Relaxed structures from a DFT study of one Ar atom in amorphous SiOCN with 11% H (modelled as Si40O40N18C10H14)

They can include metastable forms, forms that only their symmetry keeps from distorting, and reference structures, such as a clean host or a free molecule. Many lattices were held, and may come from another functional. Learned potentials proposed many of the starting structures, and made any amorphous part.

A cell of the film with one added Ar (1 Ar, 10 C, 14 H, 18 N, 40 O and 40 Si atoms), relaxed in r2SCAN+rVV10:
123
Lattice="11.5978 0.2171 0.1081 0.2184 11.4868 0.0479 0.108 0.0469 11.7764" pbc="T T T"
O 9.176 3.052 0.096
Si 4.698 10.033 0.123
N 6.407 10.631 0.137
Si 2.885 4.256 0.151
Si 7.197 6.714 0.218
Si 4.392 6.959 0.34
O 1.508 5.121 0.357
O 4.779 1.906 0.655
N 8.318 5.526 0.743
O 11.507 2.352 0.904
Si 6.089 2.775 1.043
O 5.855 6.903 1.138
O 3.055 7.158 1.183
O 7.149 1.557 1.351
Si 0.531 5.57 1.6
O 4.053 9.755 1.595
Si 7.114 11.432 1.566
O 3.197 3.723 1.653
O 11.717 7.37 1.749
N 10.841 4.675 1.992
O 8.613 10.884 2.037
Si 9.169 5.101 2.159
O 5.794 3.825 2.274
Si 11.366 3.065 2.405
Si 2.78 6.869 2.744
O 8.384 3.793 2.755
O 10.835 9.457 2.837
O 6.128 11.237 2.854
O 1.228 2.786 3.033
Si 0.368 8.094 2.988
O 8.165 8.595 3.03
Si 2.418 3.915 3.058
C 1.601 5.51 3.072
Si 3.52 9.514 3.142
Si 9.249 9.828 3.095
O 9.243 6.312 3.229
N 2.104 8.428 3.197
O 4.62 1.942 3.307
O 4.247 6.422 3.257
H 2.472 0.376 3.436
O 10.352 2.436 3.519
H 5.867 9.192 3.489
Si 5.072 3.443 3.695
Si 4.847 0.455 3.845
C 3.386 11.153 3.949
Si 8.227 7.283 4.01
Si 8.884 2.972 4.079
C 5.029 8.836 4.095
N 3.583 4.055 4.308
N 6.839 6.352 4.414
Si 5.238 7.053 4.383
H 7.999 0.644 4.457
O 11.64 7.431 4.487
Si 0.778 5.758 4.674
O 9.362 10.329 4.66
C 8.129 1.569 5.014
N 6.144 3.578 5.022
H 3.09 11.021 4.997
H 5.104 9.368 5.055
O 5.528 0.731 5.309
N 8.747 4.25 5.277
O 11.387 4.782 5.302
O 8.834 7.914 5.367
Si 7.168 4.941 5.492
H 8.925 1.35 5.744
Si 3.494 5.084 5.721
Si 6.485 1.996 5.773
O 1.977 5.701 5.8
N 4.527 6.475 5.838
Ar 0.229 0.57 5.933
Si 9.379 9.332 5.955
Si 10.071 4.612 6.252
H 11.793 8.713 6.381
O 9.763 6.058 6.847
O 6.489 8.116 6.897
O 3.986 4.176 6.984
C 10.874 8.839 6.955
O 8.314 9.921 7.062
Si 5.53 6.817 7.177
C 6.7 5.355 7.331
N 6.101 2.334 7.417
O 10.152 3.454 7.423
Si 5.47 3.953 7.674
H 11.054 9.577 7.749
Si 10.312 7.254 7.806
Si 7.534 8.803 7.963
O 4.727 7.3 8.53
C 8.744 7.623 8.749
N 11.451 6.357 8.767
H 0.778 6.527 8.84
Si 6.643 1.643 8.913
Si 9.494 3.202 8.917
Si 7.807 5.962 8.883
O 8.069 2.44 9.053
O 5.114 4.137 9.235
O 7.357 11.63 9.233
H 11.556 2.15 9.298
N 6.588 9.246 9.347
C 9.034 4.826 9.703
H 9.761 10.611 9.73
N 10.701 2.302 9.83
Si 5.59 7.918 9.804
O 5.343 1.702 9.885
H 2.751 3.104 9.926
Si 10.608 5.747 10.149
C 6.593 6.368 10.292
Si 7.371 10.445 10.362
Si 9.206 8.235 10.512
C 9.236 10.083 10.53
Si 5.598 4.859 10.588
N 3.004 2.882 10.891
Si 4.192 1.58 11.028
O 11.338 4.571 11.004
O 10.356 7.148 10.998
H 2.926 11.209 11.04
N 4.67 8.462 11.137
N 3.921 11.394 11.148
Si 10.84 3.039 11.381
N 6.662 3.77 11.45
Si 8.301 4.286 11.357
N 4.221 5.419 11.429
H 9.61 10.443 11.496
O 8.098 8.146 11.744

A cell of the film (10 C, 14 H, 18 N, 40 O and 40 Si atoms), relaxed in r2SCAN+rVV10:
122
Lattice="11.5815 -0.0167 -0.0418 -0.0167 11.3919 0.1708 -0.0417 0.1703 11.4235" pbc="T T T"
Si 0.805 3.094 0.305
Si 3.91 7.576 0.281
Si 6.081 5.606 0.439
O 5.465 7.094 0.458
N 6.764 2.417 0.744
Si 4.005 10.446 0.662
O 5.379 11.361 0.764
Si 5.273 1.572 0.96
Si 11.052 5.585 1.01
O 0.931 6.275 1.024
N 1.985 2.104 1.059
N 11.376 3.897 1.358
N 2.999 4.661 1.712
N 3.088 7.473 1.788
Si 7.235 3.529 2.037
O 8.84 3.618 1.959
N 6.427 5.067 2.015
Si 2.096 6.1 2.188
Si 2.865 2.972 2.31
N 10.301 6.412 2.299
H 9.282 6.459 2.311
N 3.695 10.137 2.311
H 6.189 8.208 2.422
H 11.223 1.138 2.618
Si 10.305 3.272 2.575
C 4.404 1.79 2.736
Si 3.803 8.496 2.924
N 10.558 1.682 3.173
C 5.52 7.836 3.212
Si 3.646 0.085 3.26
Si 5.999 6 3.424
O 6.922 2.967 3.513
O 1.95 3.172 3.647
O 10.455 4.277 3.836
Si 10.945 5.838 3.792
O 2.156 0.382 3.907
C 1.298 5.963 3.923
O 4.891 5.004 4.143
H 5.926 8.292 4.126
Si 5.73 2.172 4.265
N 2.854 8.469 4.316
H 7.907 7.176 4.354
O 6.425 0.741 4.597
H 8.11 5.43 4.596
C 7.386 6.249 4.608
Si 10.243 0.923 4.691
Si 1.717 4.31 4.805
O 4.321 10.745 4.755
O 8.94 11.323 4.879
O 10.206 6.481 5.07
Si 1.791 7.38 5.065
O -0.008 0.162 5.268
Si 1.593 0.13 5.424
Si 3.494 9.547 5.464
H 11.051 3.603 5.585
O 0.461 8.15 5.609
O 3.053 4.297 5.734
Si 4.631 4.542 5.696
Si 7.5 11.361 5.682
O 9.816 1.949 5.871
N 5.459 2.965 5.856
N 7.188 9.708 5.915
C 0.443 3.846 6.03
H 6.201 9.458 6.007
O 2.171 10.122 6.186
Si 10.736 7.464 6.26
O 4.57 8.727 6.345
H 0.858 2.904 6.424
Si 6.799 6.239 6.363
O 2.594 6.983 6.449
O 2.208 1.11 6.58
N 5.093 5.981 6.619
O 9.622 8.589 6.58
O 7.389 4.811 6.831
Si 4.074 7.31 7.072
Si 8.106 8.859 7.082
C 7.488 0.851 7.214
O 7.307 7.459 7.307
Si 9.221 1.705 7.366
Si 5.954 2.085 7.392
Si 0.299 4.788 7.591
C 11.08 6.424 7.728
O 4.569 1.322 7.816
O 8.975 3.177 7.9
Si 3.006 0.851 8.012
O 1.842 4.93 8.094
Si 7.785 4.182 8.238
H 10.103 6.267 8.197
O 10.493 1.186 8.349
H 0.115 6.984 8.499
O 8.209 9.729 8.466
N 4.085 7.966 8.649
O 11.365 3.657 8.665
O 3.2 10.687 8.694
O 3.903 3.85 8.814
Si 7.234 11.005 8.852
C 6.515 3.095 9.048
O 8.523 5.394 9.02
Si 2.306 3.753 9.087
O 5.746 10.313 9.056
C 1.948 1.885 9.194
Si 0.034 2.126 9.188
H 3.683 7.326 9.337
Si 4.285 9.58 9.28
Si 4.992 3.512 9.967
H 8.984 0.422 10.161
C 7.889 0.524 10.232
Si 7.518 2.352 10.56
Si 8.795 5.079 10.573
O 8.758 3.443 10.706
N 1.887 4.215 10.7
O 11.401 2.246 10.769
O 3.048 6.622 10.863
Si 2.693 1.651 10.978
N 4.305 2.26 10.988
N 4.891 4.833 11.03
N 4.034 9.292 11.007
O 10.157 5.79 11.056
O 7.521 5.778 11.241
H 7.58 11.358 11.302
Si 3.19 5.075 11.428
O 2.747 11.466 11.448

A cell of the film with one added Ar (1 Ar, 10 C, 14 H, 18 N, 40 O and 40 Si atoms), relaxed in r2SCAN+rVV10:
123
Lattice="11.5815 -0.0167 -0.0418 -0.0167 11.3919 0.1708 -0.0417 0.1703 11.4235" pbc="T T T"
Si 0.803 3.093 0.306
Si 3.907 7.576 0.282
Si 6.078 5.607 0.441
O 5.461 7.095 0.461
N 6.764 2.418 0.746
Si 4.004 10.446 0.664
O 5.378 11.36 0.766
Si 5.273 1.572 0.963
Si 11.05 5.586 1.011
O 0.93 6.274 1.025
N 1.984 2.104 1.061
N 11.373 3.897 1.357
N 2.997 4.662 1.712
N 3.085 7.474 1.789
Si 7.234 3.531 2.039
O 8.838 3.621 1.962
N 6.427 5.069 2.017
Si 2.094 6.1 2.19
Si 2.865 2.973 2.311
N 10.302 6.414 2.301
H 9.283 6.462 2.313
N 3.693 10.137 2.313
H 6.187 8.21 2.422
H 11.218 1.138 2.618
Si 10.304 3.273 2.577
C 4.404 1.79 2.739
Si 3.802 8.497 2.926
N 10.555 1.683 3.175
C 5.519 7.838 3.213
Si 3.644 0.085 3.262
Si 6 6.002 3.426
O 6.921 2.966 3.515
O 1.951 3.172 3.648
O 10.455 4.278 3.838
Si 10.945 5.839 3.793
O 2.154 0.381 3.909
C 1.297 5.963 3.925
O 4.893 5.006 4.146
H 5.925 8.295 4.127
Si 5.73 2.171 4.267
N 2.853 8.469 4.319
H 7.907 7.18 4.357
O 6.425 0.74 4.601
H 8.111 5.433 4.6
C 7.386 6.252 4.611
Si 10.241 0.923 4.694
Si 1.718 4.31 4.806
O 4.32 10.746 4.758
O 8.939 11.322 4.883
O 10.205 6.484 5.071
Si 1.791 7.379 5.069
O -0.009 0.164 5.272
Si 1.592 0.13 5.427
Si 3.493 9.547 5.467
H 11.052 3.596 5.583
O 0.461 8.149 5.616
O 3.054 4.298 5.734
Si 4.633 4.543 5.698
Si 7.5 11.36 5.687
O 9.813 1.95 5.873
N 5.46 2.966 5.858
N 7.189 9.707 5.921
C 0.444 3.84 6.028
H 6.202 9.456 6.013
O 2.17 10.122 6.189
Si 10.737 7.461 6.264
O 4.57 8.728 6.346
H 0.861 2.898 6.421
Si 6.8 6.241 6.367
O 2.595 6.982 6.452
O 2.209 1.11 6.582
N 5.093 5.982 6.622
O 9.623 8.586 6.589
O 7.389 4.812 6.833
Si 4.075 7.311 7.074
Si 8.107 8.858 7.088
C 7.488 0.851 7.217
O 7.307 7.458 7.314
Si 9.22 1.705 7.367
Si 5.955 2.085 7.394
Si 0.298 4.78 7.59
C 11.081 6.415 7.727
O 4.57 1.323 7.817
O 8.975 3.177 7.903
Si 3.008 0.85 8.013
O 1.841 4.925 8.092
Si 7.785 4.183 8.241
H 10.105 6.263 8.202
O 10.492 1.184 8.35
H 0.122 6.97 8.497
O 8.212 9.729 8.472
O 11.366 3.651 8.666
N 4.085 7.967 8.652
O 3.206 10.687 8.694
O 3.903 3.849 8.817
Si 7.236 11.006 8.857
O 8.523 5.395 9.021
C 6.515 3.095 9.05
Si 2.305 3.75 9.088
O 5.749 10.313 9.062
C 1.948 1.882 9.196
Si 0.034 2.12 9.189
H 3.681 7.327 9.339
Si 4.288 9.58 9.283
Ar 0.179 9.616 9.71
Si 4.992 3.512 9.97
H 8.988 0.423 10.164
C 7.893 0.525 10.236
Si 7.519 2.354 10.562
Si 8.793 5.083 10.575
O 8.758 3.447 10.711
N 1.885 4.215 10.701
O 11.401 2.242 10.77
O 3.045 6.623 10.864
Si 2.693 1.651 10.98
N 4.305 2.259 10.991
N 4.889 4.833 11.032
N 4.032 9.292 11.009
O 10.155 5.796 11.058
O 7.517 5.782 11.24
H 7.585 11.36 11.306
Si 3.188 5.075 11.429
O 2.745 11.465 11.451

A cell of the film with one added Ar (1 Ar, 10 C, 14 H, 18 N, 40 O and 40 Si atoms), relaxed in r2SCAN+rVV10:
123
Lattice="11.5815 -0.0167 -0.0418 -0.0167 11.3919 0.1708 -0.0417 0.1703 11.4235" pbc="T T T"
Si 0.804 3.094 0.303
Si 3.907 7.577 0.278
Si 6.078 5.606 0.435
O 5.462 7.095 0.455
N 6.763 2.418 0.74
Si 4.004 10.446 0.66
O 5.378 11.361 0.76
Si 5.273 1.573 0.957
Si 11.048 5.585 1.008
O 0.925 6.279 1.024
N 1.984 2.105 1.057
N 11.373 3.897 1.354
N 2.995 4.663 1.709
N 3.086 7.475 1.785
Si 7.235 3.531 2.033
O 8.839 3.623 1.954
N 6.426 5.068 2.011
Si 2.093 6.102 2.185
Si 2.864 2.974 2.308
H 9.275 6.448 2.311
N 10.294 6.406 2.298
Ar 0.136 9.719 2.307
N 3.697 10.138 2.31
H 6.189 8.208 2.416
H 11.181 1.119 2.592
Si 10.303 3.272 2.572
C 4.405 1.792 2.733
Si 3.804 8.497 2.921
N 10.549 1.681 3.168
C 5.521 7.837 3.208
Si 3.649 0.087 3.258
Si 6 6.001 3.42
O 6.923 2.968 3.51
O 1.95 3.174 3.645
O 10.456 4.274 3.835
Si 10.943 5.837 3.79
O 2.162 0.388 3.908
C 1.295 5.966 3.92
O 4.892 5.005 4.14
H 5.928 8.294 4.12
Si 5.731 2.174 4.261
H 7.908 7.177 4.35
N 2.857 8.468 4.314
O 6.427 0.742 4.593
H 8.11 5.43 4.594
C 7.386 6.25 4.604
Si 10.242 0.921 4.686
Si 1.716 4.312 4.803
O 4.325 10.745 4.753
O 8.941 11.319 4.877
O 10.205 6.481 5.069
Si 1.791 7.381 5.063
O -0.007 0.163 5.263
Si 1.593 0.132 5.421
Si 3.496 9.548 5.462
H 11.051 3.6 5.585
O 0.46 8.151 5.607
O 3.052 4.3 5.73
Si 4.631 4.544 5.693
Si 7.5 11.361 5.678
O 9.816 1.947 5.867
N 5.459 2.966 5.852
N 7.187 9.708 5.912
C 0.443 3.847 6.028
H 6.2 9.458 6.006
O 2.172 10.123 6.182
Si 10.736 7.464 6.257
O 4.57 8.729 6.344
H 0.861 2.906 6.423
Si 6.799 6.241 6.36
O 2.593 6.984 6.447
O 2.205 1.11 6.58
N 5.092 5.983 6.615
O 9.622 8.59 6.578
O 7.388 4.813 6.827
Si 4.074 7.311 7.07
Si 8.106 8.86 7.078
C 7.487 0.852 7.21
O 7.307 7.46 7.303
Si 9.22 1.705 7.361
Si 5.953 2.085 7.388
Si 0.298 4.788 7.589
C 11.08 6.425 7.725
O 4.568 1.322 7.812
O 8.974 3.178 7.894
Si 3.005 0.851 8.011
O 1.841 4.93 8.092
Si 7.784 4.183 8.234
H 10.102 6.269 8.195
O 10.492 1.187 8.347
H 0.114 6.985 8.497
O 8.209 9.73 8.463
N 4.084 7.967 8.648
O 11.364 3.657 8.663
O 3.2 10.687 8.693
O 3.902 3.85 8.811
Si 7.232 11.006 8.848
C 6.514 3.096 9.044
O 8.522 5.395 9.016
Si 2.304 3.753 9.085
O 5.745 10.313 9.053
C 1.946 1.885 9.192
Si 0.032 2.126 9.185
H 3.681 7.326 9.335
Si 4.284 9.58 9.278
Si 4.99 3.512 9.964
H 8.983 0.427 10.152
C 7.888 0.525 10.228
Si 7.517 2.353 10.556
Si 8.793 5.08 10.569
O 8.757 3.444 10.703
N 1.885 4.216 10.697
O 11.4 2.245 10.767
O 3.045 6.623 10.861
Si 2.691 1.651 10.977
N 4.303 2.26 10.985
N 4.888 4.832 11.027
N 4.032 9.293 11.005
O 10.155 5.792 11.053
O 7.518 5.778 11.236
H 7.582 11.359 11.298
Si 3.188 5.076 11.425
O 2.743 11.465 11.45

A cell of the film with one added Ar (1 Ar, 10 C, 14 H, 18 N, 40 O and 40 Si atoms), relaxed in r2SCAN+rVV10:
123
Lattice="11.5815 -0.0167 -0.0418 -0.0167 11.3919 0.1708 -0.0417 0.1703 11.4235" pbc="T T T"
Si 0.801 3.095 0.293
Si 3.906 7.578 0.268
Si 6.076 5.607 0.426
O 5.46 7.096 0.445
Si 4.002 10.447 0.649
N 6.761 2.419 0.731
O 5.376 11.362 0.751
Si 5.271 1.574 0.947
N 1.981 2.105 1.047
Si 11.047 5.586 0.997
O 0.924 6.28 1.013
N 11.371 3.899 1.344
N 2.993 4.664 1.698
N 3.083 7.477 1.774
O 8.836 3.624 1.946
Si 7.232 3.532 2.024
N 6.424 5.069 2.002
Si 2.091 6.102 2.175
Ar 0.094 9.744 2.188
Si 2.861 2.974 2.297
N 10.293 6.409 2.286
H 9.274 6.453 2.299
N 3.693 10.139 2.299
H 6.186 8.21 2.406
H 11.192 1.127 2.59
Si 10.301 3.274 2.563
C 4.402 1.793 2.723
Si 3.801 8.498 2.91
Si 3.644 0.088 3.247
N 10.55 1.684 3.159
C 5.518 7.839 3.198
Si 5.997 6.003 3.411
O 6.92 2.969 3.5
O 1.947 3.175 3.634
O 10.453 4.277 3.825
Si 10.941 5.839 3.779
O 2.157 0.388 3.896
C 1.293 5.966 3.909
O 4.889 5.006 4.13
H 5.924 8.296 4.111
Si 5.728 2.174 4.251
H 7.905 7.179 4.341
N 2.853 8.47 4.303
O 6.423 0.743 4.584
H 8.107 5.432 4.584
C 7.383 6.252 4.595
Si 10.24 0.923 4.677
O 4.321 10.746 4.742
Si 1.713 4.313 4.792
O 8.937 11.322 4.867
O 10.202 6.484 5.057
Si 1.788 7.383 5.052
O -0.01 0.164 5.254
Si 1.59 0.133 5.411
Si 3.492 9.549 5.451
H 11.048 3.601 5.574
O 0.457 8.153 5.595
O 3.05 4.301 5.72
Si 4.629 4.545 5.683
Si 7.497 11.362 5.669
N 5.456 2.967 5.843
O 9.813 1.949 5.857
N 7.185 9.709 5.902
C 0.44 3.848 6.017
H 6.197 9.459 5.996
Si 10.733 7.466 6.246
O 2.169 10.124 6.172
O 4.567 8.73 6.332
H 0.858 2.907 6.412
Si 6.796 6.242 6.35
O 2.591 6.985 6.436
O 2.203 1.111 6.569
N 5.089 5.984 6.605
O 9.619 8.591 6.568
O 7.385 4.814 6.818
Si 4.071 7.313 7.059
Si 8.104 8.861 7.069
C 7.485 0.853 7.201
O 7.305 7.461 7.295
Si 9.218 1.706 7.351
Si 5.951 2.086 7.379
Si 0.296 4.79 7.579
C 11.078 6.426 7.714
O 4.566 1.323 7.802
O 8.972 3.179 7.884
Si 3.003 0.852 8
O 1.839 4.932 8.081
Si 7.782 4.184 8.225
H 10.101 6.271 8.185
O 10.489 1.188 8.337
H 0.114 6.987 8.485
O 8.207 9.731 8.454
N 4.082 7.968 8.637
O 11.361 3.659 8.652
O 3.198 10.689 8.682
O 3.9 3.851 8.801
Si 7.231 11.007 8.84
C 6.512 3.096 9.035
O 8.52 5.396 9.006
O 5.744 10.315 9.045
Si 2.302 3.754 9.074
C 1.944 1.886 9.182
Si 0.03 2.127 9.175
H 3.679 7.328 9.324
Si 4.283 9.581 9.268
Si 4.989 3.513 9.954
H 8.983 0.423 10.15
C 7.887 0.525 10.221
Si 7.516 2.354 10.547
Si 8.791 5.081 10.559
O 8.755 3.445 10.694
N 1.883 4.216 10.687
O 11.397 2.247 10.756
O 3.043 6.624 10.85
Si 2.689 1.653 10.966
N 4.301 2.261 10.975
N 4.887 4.833 11.018
O 10.153 5.793 11.042
N 4.03 9.294 10.995
O 7.516 5.78 11.227
H 7.578 11.359 11.29
Si 3.186 5.077 11.415
O 2.742 11.467 11.437

A cell of the film with one added Ar (1 Ar, 10 C, 14 H, 18 N, 40 O and 40 Si atoms), relaxed in r2SCAN+rVV10:
123
Lattice="11.5815 -0.0167 -0.0418 -0.0167 11.3919 0.1708 -0.0417 0.1703 11.4235" pbc="T T T"
Si 0.806 3.093 0.306
Si 3.91 7.576 0.28
Si 6.081 5.607 0.439
O 5.464 7.095 0.458
N 6.765 2.417 0.743
Si 4.006 10.445 0.662
O 5.38 11.36 0.764
Si 5.275 1.572 0.96
Si 11.053 5.583 1.009
O 0.931 6.273 1.022
N 1.986 2.103 1.06
N 11.376 3.896 1.357
N 3 4.661 1.712
N 3.086 7.474 1.786
Si 7.236 3.53 2.036
O 8.84 3.616 1.96
N 6.429 5.068 2.015
Ar 8.696 9.59 2.068
Si 2.096 6.099 2.187
Si 2.866 2.973 2.31
N 10.303 6.41 2.298
H 9.284 6.462 2.31
N 3.695 10.136 2.311
H 6.177 8.2 2.413
H 11.235 1.142 2.626
Si 10.306 3.271 2.576
C 4.405 1.79 2.736
Si 3.801 8.496 2.923
N 10.56 1.681 3.175
C 5.516 7.834 3.211
Si 3.646 0.085 3.259
Si 5.999 6 3.424
O 6.923 2.966 3.512
O 1.952 3.172 3.647
O 10.455 4.276 3.837
Si 10.946 5.837 3.791
O 2.156 0.381 3.906
C 1.298 5.963 3.922
O 4.894 5.001 4.143
H 5.929 8.296 4.118
Si 5.731 2.172 4.264
H 7.905 7.182 4.35
N 2.851 8.47 4.315
O 6.426 0.74 4.596
H 8.112 5.435 4.595
C 7.386 6.253 4.607
Si 10.245 0.925 4.695
Si 1.719 4.311 4.805
O 4.322 10.745 4.754
O 8.942 11.326 4.888
O 10.206 6.483 5.068
Si 1.791 7.38 5.065
O -0.006 0.162 5.27
Si 1.594 0.13 5.424
Si 3.494 9.547 5.463
H 11.053 3.602 5.585
O 0.461 8.149 5.61
O 3.054 4.298 5.734
Si 4.634 4.542 5.696
Si 7.499 11.361 5.684
O 9.82 1.952 5.874
N 5.46 2.965 5.856
N 7.19 9.707 5.914
C 0.445 3.846 6.029
H 6.202 9.457 6.004
O 2.172 10.122 6.186
Si 10.736 7.463 6.259
O 4.571 8.727 6.342
H 0.86 2.904 6.423
Si 6.801 6.242 6.363
O 2.596 6.982 6.448
O 2.209 1.11 6.58
N 5.094 5.982 6.618
O 9.622 8.589 6.58
O 7.391 4.813 6.829
Si 4.076 7.311 7.071
Si 8.107 8.859 7.082
C 7.488 0.852 7.214
O 7.308 7.458 7.31
Si 9.221 1.706 7.367
Si 5.955 2.085 7.392
Si 0.3 4.787 7.591
C 11.078 6.421 7.726
O 4.57 1.322 7.816
O 8.975 3.178 7.901
Si 3.007 0.851 8.012
O 1.842 4.931 8.095
Si 7.785 4.183 8.237
H 10.098 6.262 8.19
O 10.492 1.185 8.352
H 0.106 6.982 8.503
O 8.211 9.73 8.466
N 4.086 7.967 8.648
O 11.366 3.656 8.664
O 3.202 10.687 8.694
O 3.903 3.851 8.815
Si 7.235 11.007 8.852
C 6.515 3.097 9.046
O 8.522 5.396 9.018
Si 2.305 3.753 9.087
O 5.747 10.314 9.056
C 1.948 1.885 9.194
Si 0.034 2.125 9.188
H 3.682 7.327 9.335
Si 4.287 9.58 9.28
Si 4.993 3.512 9.967
H 8.981 0.413 10.177
C 7.886 0.525 10.232
Si 7.519 2.354 10.558
Si 8.795 5.081 10.571
O 8.758 3.445 10.707
N 1.888 4.215 10.7
O 11.402 2.246 10.769
O 3.049 6.622 10.861
Si 2.694 1.651 10.978
N 4.306 2.259 10.988
N 4.892 4.832 11.031
N 4.034 9.292 11.006
O 10.158 5.79 11.055
O 7.521 5.783 11.238
H 7.56 11.364 11.298
Si 3.191 5.075 11.428
O 2.748 11.465 11.448

A cell of the film with one added Ar (1 Ar, 10 C, 14 H, 18 N, 40 O and 40 Si atoms), relaxed in r2SCAN+rVV10:
123
Lattice="11.5815 -0.0167 -0.0418 -0.0167 11.3919 0.1708 -0.0417 0.1703 11.4235" pbc="T T T"
Si 3.898 7.578 0.245
Si 0.794 3.096 0.268
Si 6.07 5.609 0.403
O 5.452 7.096 0.425
Si 3.995 10.447 0.626
N 6.755 2.419 0.709
O 5.37 11.361 0.729
Si 5.264 1.573 0.925
N 1.974 2.105 1.022
Si 11.042 5.59 0.974
O 0.92 6.28 0.987
N 11.364 3.901 1.318
N 2.987 4.663 1.675
N 3.075 7.477 1.751
O 8.83 3.622 1.926
Si 7.225 3.531 2.002
N 6.421 5.071 1.98
Si 2.085 6.102 2.151
Si 2.854 2.974 2.273
N 10.293 6.416 2.266
H 9.274 6.464 2.277
N 3.684 10.138 2.275
H 6.179 8.213 2.385
Si 10.296 3.275 2.539
H 11.203 1.135 2.576
C 4.393 1.791 2.701
Si 3.793 8.498 2.888
N 10.547 1.684 3.136
Si 3.633 0.087 3.223
C 5.511 7.84 3.176
Si 5.993 6.005 3.389
O 6.911 2.966 3.477
O 1.938 3.173 3.61
O 10.448 4.278 3.8
Si 10.936 5.84 3.758
O 2.142 0.382 3.869
C 1.288 5.965 3.887
O 4.886 5.007 4.107
H 5.915 8.296 4.09
Si 5.72 2.172 4.23
H 7.899 7.184 4.321
N 2.845 8.471 4.28
O 6.414 0.741 4.565
H 8.103 5.437 4.564
C 7.378 6.256 4.575
Si 10.232 0.927 4.656
O 4.308 10.749 4.72
Si 1.708 4.312 4.768
O 8.931 11.325 4.845
O 10.198 6.481 5.038
Si 1.782 7.381 5.029
O -0.018 0.169 5.236
Si 1.582 0.133 5.388
Si 3.483 9.55 5.429
H 11.043 3.602 5.55
O 0.451 8.151 5.572
Si 7.491 11.362 5.649
O 3.045 4.3 5.693
Si 4.624 4.545 5.659
O 9.802 1.956 5.833
N 5.451 2.968 5.821
N 7.181 9.709 5.885
C 0.435 3.847 5.993
H 6.194 9.458 5.977
O 2.159 10.124 6.15
Si 10.73 7.464 6.227
Si 6.791 6.244 6.331
O 4.56 8.731 6.309
H 0.852 2.905 6.387
O 2.585 6.985 6.414
O 2.202 1.112 6.543
N 5.084 5.984 6.583
O 9.615 8.588 6.551
O 7.38 4.815 6.796
Si 4.065 7.313 7.037
Si 8.1 8.86 7.052
C 7.481 0.853 7.18
Si 9.212 1.709 7.328
O 7.298 7.461 7.279
Si 5.947 2.088 7.358
Si 0.293 4.788 7.555
C 11.079 6.426 7.695
O 4.563 1.325 7.78
O 8.967 3.179 7.865
Si 3 0.852 7.975
O 1.836 4.928 8.055
Si 7.777 4.185 8.204
H 10.106 6.275 8.174
O 10.485 1.188 8.309
O 8.206 9.732 8.436
H 0.124 6.984 8.459
O 11.358 3.657 8.628
N 4.078 7.969 8.614
O 3.198 10.689 8.656
O 3.896 3.851 8.78
Si 7.229 11.009 8.82
C 6.507 3.098 9.014
O 8.518 5.398 8.982
O 5.742 10.314 9.025
Si 2.298 3.752 9.051
C 1.94 1.885 9.157
Si 0.025 2.126 9.15
Si 4.28 9.582 9.245
H 3.678 7.328 9.303
Si 4.984 3.513 9.934
Ar 0.156 9.677 9.983
H 8.982 0.427 10.125
C 7.886 0.528 10.199
Si 7.511 2.356 10.526
Si 8.784 5.087 10.537
O 11.391 2.246 10.731
O 8.748 3.451 10.674
N 1.877 4.217 10.663
O 3.037 6.624 10.826
Si 2.683 1.652 10.942
N 4.295 2.261 10.953
N 4.881 4.834 10.996
O 10.145 5.8 11.022
N 4.024 9.293 10.971
O 7.507 5.788 11.199
H 7.58 11.362 11.27
Si 3.18 5.077 11.392
O 2.737 11.467 11.414
